Relaxed surfaces of SbTl3Te3 (P213)

Miller indices refer to the conventional cell with roughly a = 9.8 Å. A slab's termination, or an adsorbate's site, needn't be the most stable one. Unless it was free, the lattice is the bulk crystal's, which may come from another functional.

A (100) slab (8 Sb, 24 Te and 24 Tl atoms), relaxed in r2SCAN+rVV10:
56
Lattice="9.8929 0 0 0 9.8929 0 0 0 33.4452" pbc="T T F"
Te 2.54 5.974 7.229
Tl 5.868 5.763 7.746
Tl 4.087 8.989 7.654
Te 5.122 2.691 8.16
Tl 1.672 3.162 8.726
Sb 7.751 2.009 8.827
Te 1.246 9.517 9.152
Te 8.677 4.568 9.485
Sb 2.045 6.867 9.788
Tl 8.152 8.073 9.808
Te 4.747 7.409 10.595
Tl 4.025 0.883 10.946
Tl 5.589 4.215 11.287
Te 7.349 0.933 11.403
Te 2.295 3.804 12.089
Tl 0.619 0.499 12.359
Tl 8.91 3.922 12.721
Te 9.45 7.209 12.712
Tl 3.156 6.74 13.548
Sb 6.937 7.893 13.794
Te 3.946 0.312 14.21
Te 6.019 5.337 14.53
Sb 2.982 2.909 14.702
Tl 6.851 1.828 14.884
Te 0.434 2.266 15.671
Tl 1.014 8.846 15.695
Tl 9.404 5.483 16.055
Te 7.668 8.834 16.359
Te 2.722 6.005 17.086
Tl 4.457 9.356 17.391
Te 5.381 2.681 17.775
Tl 5.961 5.993 17.751
Tl 1.904 3.119 18.561
Sb 7.928 2.037 18.743
Te 1.073 9.502 18.915
Te 8.893 4.635 19.235
Sb 1.991 6.946 19.651
Tl 8.102 8.1 19.898
Tl 3.964 1.024 20.724
Te 4.503 7.63 20.733
Tl 5.566 4.447 21.086
Te 7.242 1.142 21.356
Te 2.402 4.013 22.042
Tl 0.643 0.731 22.158
Tl 8.972 4.064 22.499
Te 9.693 7.431 22.85
Tl 3.206 6.766 23.637
Sb 6.992 7.972 23.657
Te 3.731 0.378 23.96
Te 6.193 5.322 24.294
Sb 2.805 2.937 24.619
Tl 6.619 1.784 24.719
Te 0.176 2.255 25.285
Tl 0.921 9.076 25.699
Tl 9.034 5.851 25.791
Te 7.487 8.866 26.216

A (111) slab (8 Sb, 24 Te and 24 Tl atoms), relaxed in r2SCAN+rVV10 with the first 24 atoms held:
56
Lattice="13.9907 0 0 6.9954 12.1163 0 0 0 24.59" pbc="T T F"
Sb 13.991 8.078 10.028
Tl 13.19 3.576 10.296
Tl 18.289 9.635 10.296
Tl 10.493 11.022 10.296
Te 10.986 0.721 11.315
Te 2.127 2.242 11.315
Te 7.873 9.153 11.315
Tl 6.995 4.039 11.603
Tl 16.577 5.532 11.678
Tl 10.493 7.11 11.678
Tl 14.902 11.59 11.678
Tl 4.886 1.218 12.912
Tl 10.493 3.622 12.912
Tl 5.608 7.276 12.912
Te 13.498 5.606 12.975
Te 16.378 8.887 12.975
Te 12.096 9.74 12.975
Tl 0 0 13.166
Te 8.106 1.815 14.409
Te 4.514 4.189 14.409
Te 8.366 6.113 14.409
Sb 14.671 3.646 14.629
Sb 9.813 9.704 14.629
Sb 17.488 10.882 14.629
Tl 11.95 5.309 7.197
Tl 17.409 7.695 7.197
Tl 12.613 11.229 7.197
Te 2.53 0.368 7.399
Te 12.407 2.008 7.399
Te 6.049 9.741 7.399
Tl 6.995 4.039 7.597
Te 14.968 5.788 8.726
Te 11.519 8.376 8.726
Te 15.485 10.069 8.726
Sb 10.063 1.681 8.81
Sb 3.42 2.561 8.81
Sb 7.503 7.875 8.81
Tl 0 0 9.42
Te 6.009 1.579 9.51
Te 9.619 4.414 9.51
Te 5.359 6.123 9.51
Tl 13.991 8.078 15.146
Te 2.595 0.371 15.235
Te 12.372 2.062 15.235
Te 6.019 9.684 15.235
Sb 6.995 4.039 15.704
Tl 11.576 5.532 15.865
Tl 17.403 7.259 15.865
Tl 12.993 11.442 15.865
Te 14.959 5.047 17.004
Te 10.883 8.754 17.004
Te 16.131 10.431 17.004
Tl 0 0 17.169
Tl 9.668 1.535 17.195
Tl 3.491 2.976 17.195
Tl 7.827 7.605 17.195

A (221) slab (16 Sb, 48 Te and 48 Tl atoms), relaxed in r2SCAN+rVV10 with the first 65 atoms held:
112
Lattice="13.9907 0 0 6.9954 20.9861 0 0 0 30.6205" pbc="T T F"
Te 5.979 13.671 11.543
Tl 4.886 4.904 11.631
Te 8.366 10.021 11.739
Tl 13.19 15.789 11.769
Tl 13.991 12.122 11.945
Tl 10.493 19.566 12.138
Tl 13.991 3.801 12.207
Te 4.514 8.17 12.263
Sb 14.671 7.708 12.622
Tl 16.577 18.047 12.567
Te 5.101 1.463 12.67
Te 9.382 0.642 12.902
Te 8.106 5.886 12.909
Tl 6.995 16.589 12.901
Tl 17.488 11.294 13.04
Te 16.118 14.782 13.114
Tl 19.598 20.061 13.279
Tl 11.294 9.959 13.418
Te 10.986 13.319 13.528
Te 12.387 6.379 13.606
Sb 6.995 8.388 13.584
Te 13.498 18.471 13.795
Sb 10.493 3.012 13.95
Te 2.62 4.685 14.085
Tl 7.907 12.217 14.216
Sb 2.818 1.878 14.271
Tl 10.493 16.544 14.274
Te 14.869 9.774 14.53
Te 12.974 2.012 14.841
Tl 4.886 14.231 14.928
Te 8.366 19.349 15.037
Tl 6.195 4.13 15.067
Tl 6.995 0.463 15.242
Tl 3.498 7.907 15.435
Tl 13.991 13.129 15.505
Te 18.505 17.498 15.56
Tl 9.582 6.388 15.865
Sb 14.671 17.035 15.92
Te 5.101 10.79 15.968
Tl 13.991 4.93 16.199
Te 9.382 9.969 16.2
Te 8.106 15.213 16.207
Tl 17.488 20.621 16.338
Te 9.122 3.123 16.411
Tl 12.603 8.402 16.577
Tl 11.294 19.286 16.715
Te 3.99 1.66 16.825
Te 12.387 15.706 16.903
Sb 6.995 17.715 16.881
Te 6.503 6.812 17.093
Sb 10.493 12.339 17.248
Te 16.61 14.012 17.382
Tl 0.911 0.558 17.514
Tl 3.498 4.886 17.572
Sb 16.808 11.206 17.568
Te 14.869 19.101 17.828
Te 12.974 11.34 18.138
Tl 11.881 2.572 18.226
Te 15.361 7.69 18.335
Tl 6.195 13.457 18.364
Tl 6.995 9.79 18.54
Tl 17.488 17.234 18.733
Tl 6.995 1.47 18.803
Te 11.509 5.839 18.858
Tl 9.582 15.715 19.163
Te 12.936 0.286 7.599
Tl 17.466 19.056 7.771
Tl 11.94 16.629 8.339
Te 8.614 0.646 8.62
Te 11.523 19.988 9.046
Tl 6.956 15.556 9.055
Sb 7.459 19.661 9.211
Te 12.39 13.451 9.423
Te 14.966 17.464 9.609
Te 16.466 11.969 9.84
Tl 3.434 1.862 9.864
Tl 5.517 10.674 9.977
Tl 11.506 1.54 10.099
Sb 14.028 20.014 10.297
Te 19.382 18.103 10.375
Te 13.356 9.13 10.64
Sb 17.392 14.448 10.603
Te 9.6 16.373 10.791
Tl 10.56 7.411 10.91
Sb 10.045 13.552 10.858
Tl 7.824 2.71 11.001
Te 0.915 0.464 11.362
Sb 7.646 5.295 19.204
Tl 14.013 14.205 19.311
Te 15.121 3.566 19.389
Tl 10.378 9.151 19.446
Te 9.468 19.142 19.446
Te 19.134 20.266 19.437
Te 9.119 12.454 19.677
Tl 4.566 7.549 19.909
Tl 12.592 17.878 19.952
Sb 14.001 6.021 20.124
Te 3.916 10.93 20.111
Te 5.31 3.985 20.194
Sb 3.45 0.603 20.49
Te 9.486 2.417 20.645
Tl 14.862 9.897 20.607
Te 7.976 7.265 21.114
Sb 16.963 20.628 21.224
Te 12.924 20.731 21.453
Tl 12.914 1.961 21.747
Tl 10.53 5.313 21.877
Tl 6.946 19.171 22.007
Tl 2.56 3.92 22.217
Tl 6.932 2.59 22.643
Te 1.872 0.786 22.79
Te 18.421 20.732 23.526

A (210) slab (12 Sb, 36 Te and 36 Tl atoms), relaxed in r2SCAN+rVV10 with the first 44 atoms held:
84
Lattice="9.8929 0 0 0 22.1213 0 0 0 29.857" pbc="T T F"
Te 2.638 11.207 11.624
Tl 5.928 10.622 11.821
Sb 6.939 15.024 11.825
Te 2.309 5.828 11.928
Tl 5.513 6.89 11.957
Te 0.37 1.987 12.092
Sb 2.954 3.103 12.256
Tl 8.912 5.32 12.277
Tl 3.965 19.014 13.155
Sb 7.901 21.23 13.177
Te 5.317 0.225 13.341
Tl 0.566 17.444 13.476
Te 7.255 18.505 13.505
Sb 1.992 9.309 13.607
Tl 0.981 13.712 13.612
Te 7.584 13.127 13.808
Te 3.879 15.798 14.08
Tl 1.829 21.88 14.111
Te 6.014 4.443 14.227
Te 4.576 8.77 14.598
Tl 8.064 9.666 14.687
Tl 4.38 12.513 14.675
Tl 9.327 2.972 15.182
Tl 3.118 5.818 15.17
Te 9.523 6.714 15.259
Te 1.067 11.042 15.63
Tl 6.775 15.727 15.746
Te 8.826 21.808 15.777
Te 2.638 2.358 16.049
Tl 5.928 1.773 16.245
Sb 6.939 6.176 16.25
Te 2.309 19.101 16.352
Tl 5.513 20.162 16.381
Te 0.37 15.26 16.516
Sb 2.954 16.376 16.68
Tl 8.912 18.593 16.702
Tl 3.965 10.165 17.579
Sb 7.901 12.382 17.601
Te 5.317 13.498 17.765
Tl 0.566 8.595 17.9
Te 7.255 9.657 17.929
Sb 1.992 0.461 18.032
Tl 0.981 4.863 18.036
Te 7.584 4.278 18.233
Te 3.328 20.552 7.657
Tl 4.053 5.745 8.703
Sb 7.72 7.853 8.846
Tl 1.16 0.286 9.057
Te 5.155 8.873 9.109
Sb 2.281 18.458 9.114
Te 7.133 5.138 9.23
Tl 0.794 3.98 9.449
Te 3.817 2.338 9.712
Tl 1.79 8.606 9.791
Te 6.016 13.29 9.871
Tl 5.439 20.852 9.983
Te 4.671 17.596 10.305
Tl 8.172 18.498 10.32
Tl 9.074 12.118 10.849
Tl 3.201 14.719 10.773
Te 9.536 15.599 10.844
Te 1.136 19.974 11.223
Tl 6.722 2.472 11.427
Te 8.836 8.538 11.366
Tl 1.775 13.013 18.43
Te 3.889 6.947 18.491
Te 6.082 17.632 18.634
Tl 4.127 3.367 19.008
Te 4.59 22.007 19.013
Tl 8.147 0.766 19.084
Tl 3.226 19.108 19.537
Te 9.617 20.01 19.552
Tl 0.492 16.755 19.874
Te 1.069 2.195 19.986
Tl 6.736 6.879 20.066
Te 8.764 13.147 20.145
Tl 5.741 11.505 20.408
Te 2.187 10.347 20.627
Te 0.208 6.612 20.748
Sb 7.227 19.148 20.743
Tl 6.106 15.199 20.8
Sb 2.773 7.632 21.011
Tl 9 9.739 21.154
Te 8.274 17.054 22.2

A (111) slab (8 Sb, 24 Te and 24 Tl atoms), relaxed in r2SCAN+rVV10 with the first 21 atoms held:
56
Lattice="13.9907 0 0 6.9954 12.1163 0 0 0 25.8234" pbc="T T F"
Te 5.979 1.601 10.735
Te 9.615 4.378 10.735
Te 5.392 6.138 10.735
Sb 13.991 8.078 11.261
Tl 13.19 3.576 11.529
Tl 18.289 9.635 11.529
Tl 10.493 11.022 11.529
Te 10.986 0.721 12.549
Te 2.127 2.242 12.549
Te 7.873 9.153 12.549
Tl 6.995 4.039 12.836
Tl 16.577 5.532 12.912
Tl 10.493 7.11 12.912
Tl 14.902 11.59 12.912
Tl 4.886 1.218 14.145
Tl 10.493 3.622 14.145
Tl 5.608 7.276 14.145
Te 13.498 5.606 14.209
Te 16.378 8.887 14.209
Te 12.096 9.74 14.209
Tl 0 0 14.4
Tl 14.664 3.391 7.501
Tl 9.431 9.882 7.569
Te 2.465 0.871 8.397
Te 12.151 1.746 8.448
Tl 11.76 5.29 8.467
Tl 17.491 7.643 8.46
Te 6.414 9.632 8.499
Tl 12.763 11.287 8.503
Tl 7.002 4.042 8.801
Te 14.974 5.79 9.864
Te 11.511 8.364 9.858
Te 15.468 10.02 9.871
Sb 9.921 1.621 10.123
Sb 7.649 7.738 10.147
Sb 3.486 2.795 10.183
Tl 13.978 0.03 10.651
Te 8.122 1.803 15.437
Te 8.402 6.125 15.547
Te 4.54 4.217 15.559
Sb 14.655 3.582 15.84
Sb 17.407 10.936 15.948
Sb 9.873 9.646 16.018
Te 2.566 0.35 16.419
Te 12.333 2.102 16.411
Te 5.93 9.72 16.419
Tl 14.038 8.025 16.536
Sb 7.079 4.006 16.795
Tl 11.487 5.614 17.159
Tl 17.446 7.311 17.175
Tl 13.113 11.562 17.246
Te 14.974 4.974 18.216
Te 16.01 10.221 18.215
Tl 3.558 2.958 18.349
Te 11.236 8.875 18.256
Tl 13.917 0.023 18.369

A (302) slab (16 Sb, 48 Te and 48 Tl atoms), relaxed in r2SCAN+rVV10 with the first 46 atoms held:
112
Lattice="9.8929 0 0 0 35.6695 0 0 0 26.1608" pbc="T T F"
Te 9.523 13.676 11.133
Te 3.879 29.209 11.091
Sb 1.992 1.391 11.156
Te 2.638 24.005 11.237
Te 6.014 11.192 11.365
Tl 3.965 17.824 11.436
Te 2.309 33.204 11.425
Tl 3.118 12.854 11.501
Tl 5.928 23.595 11.697
Tl 0.981 27.166 11.72
Tl 8.064 2.237 11.916
Te 7.255 17.556 11.992
Tl 8.912 32.937 11.981
Te 1.067 3.899 12.052
Te 7.584 26.756 12.18
Te 4.576 1.415 12.284
Sb 6.939 13.7 12.261
Te 8.826 21.551 12.326
Tl 0.566 16.62 12.494
Tl 6.775 29.974 12.573
Te 5.317 7.09 12.688
Tl 9.327 10.389 12.923
Sb 7.901 6.04 13.099
Sb 2.954 31.001 13.061
Tl 4.38 26.653 13.237
Te 0.37 29.951 13.473
Tl 1.829 7.067 13.588
Tl 5.513 20.422 13.667
Te 3.879 15.49 13.835
Sb 1.992 23.341 13.9
Te 9.523 35.627 13.877
Te 2.638 10.286 13.98
Te 6.014 33.143 14.109
Tl 3.965 4.105 14.18
Te 2.309 19.485 14.169
Tl 3.118 34.805 14.245
Tl 5.928 9.876 14.441
Tl 0.981 13.447 14.463
Te 7.255 3.837 14.736
Tl 8.912 19.218 14.724
Tl 8.064 24.187 14.66
Te 1.067 25.849 14.796
Te 7.584 13.037 14.924
Te 4.576 23.365 15.028
Sb 6.939 35.651 15.005
Te 8.826 7.832 15.07
Te 4.995 34.507 7.487
Tl 8.923 2.392 7.741
Sb 7.58 33.55 7.689
Tl 5.354 12.179 8.321
Tl 1.602 34.467 8.304
Te 3.771 7.255 8.402
Te 2.33 2.007 8.455
Te 9.635 27.403 8.52
Te 6.062 24.954 8.648
Tl 3.854 31.562 8.646
Te 2.304 11.314 8.717
Sb 1.79 15.012 8.709
Tl 5.616 1.681 9.071
Tl 0.812 5.354 9.074
Tl 3.24 26.468 9.09
Tl 8.931 10.889 9.243
Te 0.966 17.553 9.188
Tl 7.953 15.981 9.258
Te 7.039 31.317 9.29
Te 4.427 15.114 9.437
Sb 7.01 27.443 9.477
Te 8.635 35.362 9.637
Te 7.505 4.666 9.666
Tl 6.711 7.773 9.687
Tl 0.412 30.329 9.81
Tl 9.086 24.41 10.099
Te 5.177 20.814 10.182
Sb 2.925 9.068 10.296
Sb 7.748 19.85 10.382
Tl 4.365 4.756 10.481
Te 0.255 8.137 10.708
Tl 5.529 34.119 10.939
Tl 1.793 20.7 10.96
Tl 0.582 2.922 15.222
Tl 6.739 16.341 15.201
Te 5.201 28.905 15.453
Tl 9.311 32.286 15.68
Sb 2.801 17.192 15.779
Sb 7.871 27.973 15.864
Te 0.231 16.228 15.979
Tl 4.14 12.632 16.062
Tl 5.359 6.713 16.351
Te 3.689 1.679 16.524
Tl 1.764 29.268 16.474
Te 2.559 32.376 16.494
Sb 2.064 9.599 16.684
Te 9.374 21.927 16.724
Te 2.092 5.724 16.871
Tl 3.007 21.06 16.903
Tl 3.985 26.152 16.918
Te 5.912 19.489 16.973
Tl 8.187 10.574 17.071
Tl 5.758 31.688 17.087
Tl 0.67 35.36 17.09
Te 7.251 25.727 17.444
Tl 8.801 5.48 17.515
Te 1.115 12.088 17.513
Sb 6.736 22.029 17.451
Te 4.689 9.639 17.641
Te 7.276 35.034 17.705
Tl 0.407 24.863 17.84
Te 8.717 29.786 17.759
Tl 6.548 2.575 17.857
Tl 3.977 34.649 18.419
Sb 2.634 3.491 18.472
Te 0.048 2.535 18.674
